Relaxed structures: P-6m2 NbN(10-10) on I4/mmm Ba4Sb2O(001)

13 cells of NbN(10-10) on 4 of Ba4Sb2O(001), with [1-21-2] along [010]; the film is strained by +1.4% and −1.2% in the plane and +0.1% along its normal. The learned potential PET-MAD placed the film on the substrate, for up to three pairs of terminations. DFT then relaxed up to 6 Å on each side of the interface, with the rest of the substrate held and the rest of the film rigid, and the same atoms of each slab alone.

The interface (48 Ba, 65 N, 65 Nb, 12 O and 24 Sb atoms), relaxed in r2SCAN+rVV10:
214
Lattice="10.5025 0 0 0 10.5025 0 0 0 51.84" pbc="T T F"
Ba 0 0.003 6.778
Ba 5.251 0.003 6.778
Ba 0 5.254 6.778
Ba 5.251 5.254 6.778
Sb 2.627 2.626 7.345
Sb 7.878 2.626 7.345
Sb 2.627 7.878 7.345
Sb 7.878 7.878 7.345
O 0.005 0.003 9.413
O 5.257 0.003 9.413
O 0.005 5.254 9.413
O 5.257 5.254 9.413
Ba 2.623 0 9.762
Ba 7.874 0 9.762
Ba 0.003 2.629 9.765
Ba 5.254 2.629 9.765
Ba 2.623 5.251 9.762
Ba 7.874 5.251 9.762
Ba 0.003 7.88 9.765
Ba 5.254 7.88 9.765
Sb 2.626 2.626 12.399
Sb 7.877 2.626 12.399
Sb 2.626 7.877 12.399
Sb 7.877 7.877 12.399
Ba 0 0 12.999
Ba 5.251 0 12.999
Ba 0 5.251 12.999
Ba 5.251 5.251 12.999
Ba 2.626 2.626 15.898
Ba 7.877 2.626 15.898
Ba 2.626 7.877 15.898
Ba 7.877 7.877 15.898
Sb 0 0 16.498
Sb 5.251 0 16.498
Sb 0 5.251 16.498
Sb 5.251 5.251 16.498
Ba 2.626 0 19.006
Ba 7.877 0 19.006
Ba 0 2.626 19.006
O 2.626 2.626 19.006
Ba 5.251 2.626 19.006
O 7.877 2.626 19.006
Ba 2.626 5.251 19.006
Ba 7.877 5.251 19.006
Ba 0 7.877 19.006
O 2.626 7.877 19.006
Ba 5.251 7.877 19.006
O 7.877 7.877 19.006
Sb 0 0 21.514
Sb 5.251 0 21.514
Sb 0 5.251 21.514
Sb 5.251 5.251 21.514
Ba 2.626 2.626 22.114
Ba 7.877 2.626 22.114
Ba 2.626 7.877 22.114
Ba 7.877 7.877 22.114
Ba 0 0 25.013
Ba 5.251 0 25.013
Ba 0 5.251 25.013
Ba 5.251 5.251 25.013
Sb 2.626 2.626 25.613
Sb 7.877 2.626 25.613
Sb 2.626 7.877 25.613
Sb 7.877 7.877 25.613
O 0.002 0 27.69
O 5.253 0 27.693
O 0.001 5.25 27.7
O 5.252 5.25 27.726
Ba 2.625 0.006 28.078
Ba 5.245 2.618 28.081
Ba 10.498 2.622 28.079
Ba 7.883 5.242 28.081
Ba 2.622 5.258 28.082
Ba 0.009 7.879 28.077
Ba 5.261 7.882 28.079
Ba 7.881 10.494 28.082
Sb 7.906 7.863 30.55
Sb 2.603 2.635 30.552
Sb 7.873 2.6 30.557
Sb 2.637 7.899 30.551
Ba 5.261 5.252 31.454
Ba 0.004 5.253 31.558
Ba 0.019 10.497 31.62
Ba 5.249 10.491 31.586
N 1.945 0.385 34.175
N 5.987 1.168 34.158
N 10.055 1.98 34.18
N 3.604 2.815 34.208
N 7.622 3.638 34.207
N 1.137 4.453 34.156
N 5.203 5.237 34.157
N 9.27 6.019 34.157
N 2.779 6.836 34.208
N 6.8 7.656 34.205
N 0.352 8.492 34.18
N 4.421 9.305 34.158
N 8.458 10.088 34.181
Nb 8.028 1.599 34.789
Nb 1.565 2.411 34.792
Nb 5.607 3.205 34.833
Nb 3.172 4.834 34.828
Nb 7.234 5.639 34.831
Nb 4.797 7.268 34.832
Nb 8.84 8.062 34.788
Nb 2.376 8.875 34.791
Nb 3.977 0.804 34.855
Nb 9.637 4.012 34.856
Nb 0.767 6.463 34.861
Nb 6.427 9.668 34.859
Nb 10.451 10.488 34.913
N 7.222 0.389 36.56
N 0.76 1.2 36.578
N 4.801 2.004 36.571
N 8.839 2.811 36.563
N 2.371 3.623 36.554
N 6.411 4.429 36.565
N 10.454 5.236 36.574
N 3.994 6.043 36.564
N 8.034 6.85 36.553
N 1.566 7.663 36.565
N 5.604 8.468 36.571
N 9.645 9.272 36.578
N 3.182 10.084 36.558
Nb 9.236 0.796 37.421
Nb 2.778 1.603 37.413
Nb 6.82 2.408 37.41
Nb 0.358 3.216 37.413
Nb 4.394 4.025 37.413
Nb 8.432 4.833 37.416
Nb 1.974 5.639 37.416
Nb 6.011 6.448 37.413
Nb 10.047 7.257 37.414
Nb 3.586 8.064 37.41
Nb 7.628 8.87 37.413
Nb 1.169 9.677 37.421
Nb 5.202 10.488 37.419
N 1.972 0.389 39.124
N 6.011 1.197 39.124
N 10.051 2.005 39.124
N 3.588 2.812 39.124
N 7.627 3.62 39.124
N 1.164 4.428 39.124
N 5.204 5.236 39.124
N 9.243 6.044 39.124
N 2.78 6.852 39.124
N 6.819 7.66 39.124
N 0.356 8.468 39.124
N 4.396 9.275 39.124
N 8.435 10.083 39.124
Nb 3.988 0.793 39.978
Nb 8.028 1.601 39.978
Nb 1.565 2.409 39.978
Nb 5.604 3.217 39.978
Nb 9.644 4.025 39.978
Nb 3.18 4.833 39.978
Nb 7.22 5.641 39.978
Nb 0.757 6.449 39.978
Nb 4.796 7.256 39.978
Nb 8.836 8.064 39.978
Nb 2.373 8.872 39.978
Nb 6.412 9.68 39.978
Nb 10.451 10.488 39.978
N 7.217 0.392 41.678
N 0.754 1.199 41.678
N 4.793 2.007 41.678
N 8.833 2.815 41.678
N 2.37 3.623 41.678
N 6.409 4.431 41.678
N 10.448 5.239 41.678
N 3.985 6.047 41.678
N 8.025 6.855 41.678
N 1.562 7.663 41.678
N 5.601 8.47 41.678
N 9.641 9.278 41.678
N 3.178 10.086 41.678
Nb 9.237 0.795 42.542
Nb 2.774 1.603 42.542
Nb 6.813 2.411 42.542
Nb 0.35 3.219 42.542
Nb 4.389 4.027 42.542
Nb 8.429 4.835 42.542
Nb 1.966 5.643 42.542
Nb 6.005 6.45 42.542
Nb 10.045 7.258 42.542
Nb 3.582 8.066 42.542
Nb 7.621 8.874 42.542
Nb 1.158 9.682 42.542
Nb 5.197 10.49 42.542
N 1.968 0.392 44.223
N 6.008 1.199 44.223
N 10.047 2.007 44.223
N 3.584 2.815 44.223
N 7.623 3.623 44.223
N 1.16 4.431 44.223
N 5.2 5.239 44.223
N 9.239 6.047 44.223
N 2.776 6.855 44.223
N 6.816 7.662 44.223
N 0.352 8.47 44.223
N 4.392 9.278 44.223
N 8.431 10.086 44.223
Nb 3.989 0.8 45.07
Nb 8.028 1.608 45.07
Nb 1.565 2.416 45.07
Nb 5.605 3.223 45.07
Nb 9.644 4.031 45.07
Nb 3.181 4.839 45.07
Nb 7.22 5.647 45.07
Nb 0.757 6.455 45.07
Nb 4.797 7.263 45.07
Nb 8.836 8.071 45.07
Nb 2.373 8.879 45.07
Nb 6.412 9.687 45.07
Nb 10.452 10.494 45.07

The strained slab of P-6m2 NbN(10-10) alone (65 N and 65 Nb atoms), relaxed in r2SCAN+rVV10:
130
Lattice="10.5025 0 0 0 10.5025 0 0 0 24" pbc="T T F"
N 1.975 0.387 6.579
N 6.015 1.195 6.579
N 10.054 2.003 6.579
N 3.591 2.811 6.579
N 7.63 3.619 6.579
N 1.167 4.427 6.579
N 5.207 5.234 6.579
N 9.246 6.043 6.579
N 2.783 6.85 6.579
N 6.822 7.658 6.579
N 0.359 8.466 6.579
N 4.399 9.274 6.579
N 8.438 10.082 6.579
Nb 3.995 0.791 7.173
Nb 8.034 1.599 7.173
Nb 1.571 2.407 7.173
Nb 5.611 3.215 7.173
Nb 9.65 4.023 7.173
Nb 3.187 4.831 7.173
Nb 7.226 5.639 7.173
Nb 0.763 6.447 7.173
Nb 4.803 7.255 7.173
Nb 8.842 8.062 7.173
Nb 2.379 8.87 7.173
Nb 6.419 9.678 7.173
Nb 10.458 10.486 7.173
N 7.226 0.388 8.939
N 0.763 1.196 8.939
N 4.802 2.003 8.939
N 8.842 2.811 8.939
N 2.378 3.619 8.939
N 6.418 4.427 8.939
N 10.457 5.235 8.939
N 3.994 6.043 8.939
N 8.034 6.851 8.939
N 1.571 7.659 8.939
N 5.61 8.466 8.939
N 9.649 9.274 8.939
N 3.186 10.082 8.939
Nb 9.246 0.791 9.784
Nb 2.783 1.599 9.784
Nb 6.822 2.407 9.784
Nb 0.359 3.215 9.784
Nb 4.399 4.023 9.784
Nb 8.438 4.831 9.784
Nb 1.975 5.639 9.784
Nb 6.014 6.447 9.784
Nb 10.054 7.255 9.784
Nb 3.591 8.062 9.784
Nb 7.63 8.87 9.784
Nb 1.167 9.678 9.784
Nb 5.206 10.486 9.784
N 1.975 0.388 11.496
N 6.014 1.196 11.496
N 10.054 2.003 11.496
N 3.591 2.811 11.496
N 7.63 3.619 11.496
N 1.167 4.427 11.496
N 5.207 5.235 11.496
N 9.246 6.043 11.496
N 2.783 6.851 11.496
N 6.822 7.659 11.496
N 0.359 8.467 11.496
N 4.399 9.274 11.496
N 8.438 10.082 11.496
Nb 3.991 0.792 12.35
Nb 8.031 1.6 12.35
Nb 1.568 2.408 12.35
Nb 5.607 3.216 12.35
Nb 9.646 4.024 12.35
Nb 3.183 4.832 12.35
Nb 7.223 5.64 12.35
Nb 0.76 6.448 12.35
Nb 4.799 7.255 12.35
Nb 8.839 8.063 12.35
Nb 2.376 8.871 12.35
Nb 6.415 9.679 12.35
Nb 10.454 10.487 12.35
N 7.22 0.391 14.05
N 0.757 1.198 14.05
N 4.796 2.006 14.05
N 8.836 2.814 14.05
N 2.373 3.622 14.05
N 6.412 4.43 14.05
N 10.451 5.238 14.05
N 3.988 6.046 14.05
N 8.028 6.854 14.05
N 1.565 7.662 14.05
N 5.604 8.469 14.05
N 9.643 9.277 14.05
N 3.18 10.085 14.05
Nb 9.24 0.794 14.914
Nb 2.777 1.602 14.914
Nb 6.816 2.41 14.914
Nb 0.353 3.218 14.914
Nb 4.392 4.026 14.914
Nb 8.432 4.834 14.914
Nb 1.969 5.642 14.914
Nb 6.008 6.449 14.914
Nb 10.048 7.257 14.914
Nb 3.584 8.065 14.914
Nb 7.624 8.873 14.914
Nb 1.161 9.681 14.914
Nb 5.2 10.489 14.914
N 1.971 0.391 16.595
N 6.011 1.198 16.595
N 10.05 2.006 16.595
N 3.587 2.814 16.595
N 7.626 3.622 16.595
N 1.163 4.43 16.595
N 5.203 5.238 16.595
N 9.242 6.046 16.595
N 2.779 6.854 16.595
N 6.818 7.661 16.595
N 0.355 8.469 16.595
N 4.395 9.277 16.595
N 8.434 10.085 16.595
Nb 3.992 0.799 17.442
Nb 8.031 1.607 17.442
Nb 1.568 2.414 17.442
Nb 5.607 3.222 17.442
Nb 9.647 4.03 17.442
Nb 3.184 4.838 17.442
Nb 7.223 5.646 17.442
Nb 0.76 6.454 17.442
Nb 4.8 7.262 17.442
Nb 8.839 8.07 17.442
Nb 2.376 8.878 17.442
Nb 6.415 9.685 17.442
Nb 10.455 10.493 17.442
